Relaxed surfaces of CaSiO3 (R-3)

Miller indices refer to the conventional cell with roughly a = 4.9 Å, c = 15.0 Å. A slab's termination, or an adsorbate's site, needn't be the most stable one. Unless it was free, the lattice is the bulk crystal's, which may come from another functional.

A (10-11) slab (6 Ca, 18 O and 6 Si atoms), relaxed in r2SCAN with the first 12 atoms held:
30
Lattice="4.9134 0 0 -2.4567 5.226 0 0 0 27.0626" pbc="T T F"
O 1.495 1.521 11.362
O 0.962 3.705 11.605
Si 2.457 2.877 12.146
O 3.91 1.752 12.181
Ca 0 5.138 12.982
O 2.948 4.177 13.278
O 1.965 2.204 13.784
Ca 0 1.243 14.081
Si 2.457 3.503 14.917
O 1.004 4.629 14.881
O -0.962 2.676 15.457
O -1.495 4.86 15.701
O -0.932 2.003 7.086
Ca 2.84 3.81 7.428
O 1.232 0.608 7.938
Si 0.236 1.873 8.161
O 0.908 3.353 8.444
Ca 2.555 0.069 9.699
O -0.434 1.5 9.663
O -1.379 3.558 10.828
Si -0.031 2.411 11.016
Si 0.031 3.97 16.047
O 1.379 2.823 16.234
Ca -0.098 1.086 17.364
O 0.434 4.881 17.399
O -0.908 3.028 18.618
Si -0.236 4.508 18.902
O 1.225 0.547 19.125
Ca 2.073 2.571 19.635
O 0.932 4.377 19.976

A (10-10) slab (16 Ca, 48 O and 16 Si atoms), relaxed in r2SCAN with the first 30 atoms held:
80
Lattice="4.9134 0 0 0 15.0895 0 0 0 26.9582" pbc="T T F"
O 3.91 1.497 11.789
O 0.962 3.533 11.765
O 4.422 11.557 12.037
Si 2.457 2.59 12.061
Si 2.457 7.47 12.061
Ca 2.457 10.551 12.061
O 0.492 13.592 12.085
Ca 2.457 14.598 12.061
O 1.004 8.563 12.332
O 3.952 6.527 12.356
O 1.453 6.527 13.208
O 3.418 8.563 13.184
Ca 0 0.491 13.479
O 1.965 1.497 13.455
O 2.948 3.533 13.503
Ca 0 4.539 13.479
Si 0 7.62 13.479
Si 0 12.5 13.479
O 1.495 11.557 13.775
O 3.46 13.592 13.75
O 3.91 11.557 14.626
O 0.962 13.592 14.602
Si 2.457 2.44 14.897
Ca 2.457 5.521 14.897
O 4.422 6.527 14.873
O 0.492 8.563 14.922
Ca 2.457 9.568 14.897
Si 2.457 12.649 14.897
O 3.952 1.497 15.193
O 1.004 3.533 15.169
O 0.21 3.533 6.902
Ca 2.275 4.34 7.352
O 0.119 0.702 7.459
Ca 4.82 13.526 7.628
Si 4.554 2.254 7.705
O 2.942 2.316 7.781
O 2.535 13.079 7.812
O 3.03 6.223 8.572
O 0.974 8.07 8.788
Ca 1.91 0.698 8.91
O 0.227 2.52 9.26
Si 2.184 7.296 9.444
Si 2.489 12.641 9.397
O 4.009 11.669 9.453
O 0.967 13.671 9.615
Ca 0.063 9.571 10.089
O 1.519 11.545 10.285
Ca 4.437 5.567 10.366
O 3.43 13.681 10.356
O 3.044 8.352 10.522
Si 4.902 12.668 10.675
O 1.75 6.415 10.784
Si 0.01 2.478 10.889
O 3.486 3.542 10.945
O 1.489 1.433 11.044
O 3.425 3.597 15.914
O 1.427 1.488 16.013
Si 4.904 2.552 16.069
O 3.163 13.704 16.175
Si 0.011 7.451 16.283
O 1.869 11.767 16.436
O 1.483 6.438 16.602
Ca 0.476 14.552 16.592
O 3.394 8.574 16.673
Ca 4.851 10.548 16.869
O 3.946 6.448 17.343
O 0.905 8.45 17.506
Si 2.729 12.824 17.514
Si 2.424 7.478 17.561
O 4.686 2.51 17.698
Ca 3.003 4.332 18.048
O 3.939 12.049 18.17
O 1.883 13.896 18.386
O 2.378 7.04 19.147
O 1.972 2.713 19.177
Si 0.36 2.775 19.253
Ca 0.093 6.593 19.33
O 4.795 4.328 19.5
Ca 2.638 0.69 19.606
O 4.703 1.497 20.057

A (11-23) slab (10 Ca, 30 O and 10 Si atoms), relaxed in r2SCAN with the first 18 atoms held:
50
Lattice="5.7746 0 0 2.0903 8.2496 0 0 0 26.5466" pbc="T T F"
O 3.607 1.733 11.925
O 6.21 2.841 11.954
O 4.425 5.037 11.963
Ca 2.56 6.667 11.954
O 5.356 0.386 12.414
Ca 2.719 3.701 12.385
O 6.628 5.332 12.377
O 4.843 7.527 12.385
Si 3.719 0.521 13.24
Si 5.243 5.987 13.306
O 3.607 6.122 14.132
O 2.335 1.177 14.17
Ca 6.244 2.808 14.161
O 6.21 7.231 14.162
O 4.538 1.472 14.584
O 2.753 3.667 14.592
O 5.356 4.776 14.622
Ca 2.719 8.09 14.593
O 2.213 5.265 7.647
O 6.232 2.524 7.824
O 2.357 8.071 7.76
Ca 5.734 4.729 8.141
Si 5.432 1.233 8.362
O 3.817 1.352 8.41
Ca 2.549 3.219 8.641
Si 2.092 6.618 8.555
O 6.3 6.706 9.031
O 3.187 6.562 9.757
Ca 4.807 8.062 9.818
O 5.882 1.01 9.997
O 1.194 4.336 10.1
O 4.612 3.287 10.303
Si 5.144 1.771 11.232
Si 5.755 4.295 11.174
Si 3.818 4.737 15.314
Si 3.208 2.213 15.373
O 4.35 3.222 16.243
O 1.994 2.172 16.446
O 3.081 5.498 16.55
Ca 6.246 6.696 16.729
O 2.092 8.196 16.789
O 4.753 8.052 17.516
Ca 6.413 3.289 17.906
Si 3.186 8.14 17.991
O 5.145 5.156 18.137
Si 3.531 5.276 18.185
Ca 3.229 1.779 18.406
O 2.731 3.984 18.723
O 2.921 6.687 18.786
O 0.975 1.243 18.9
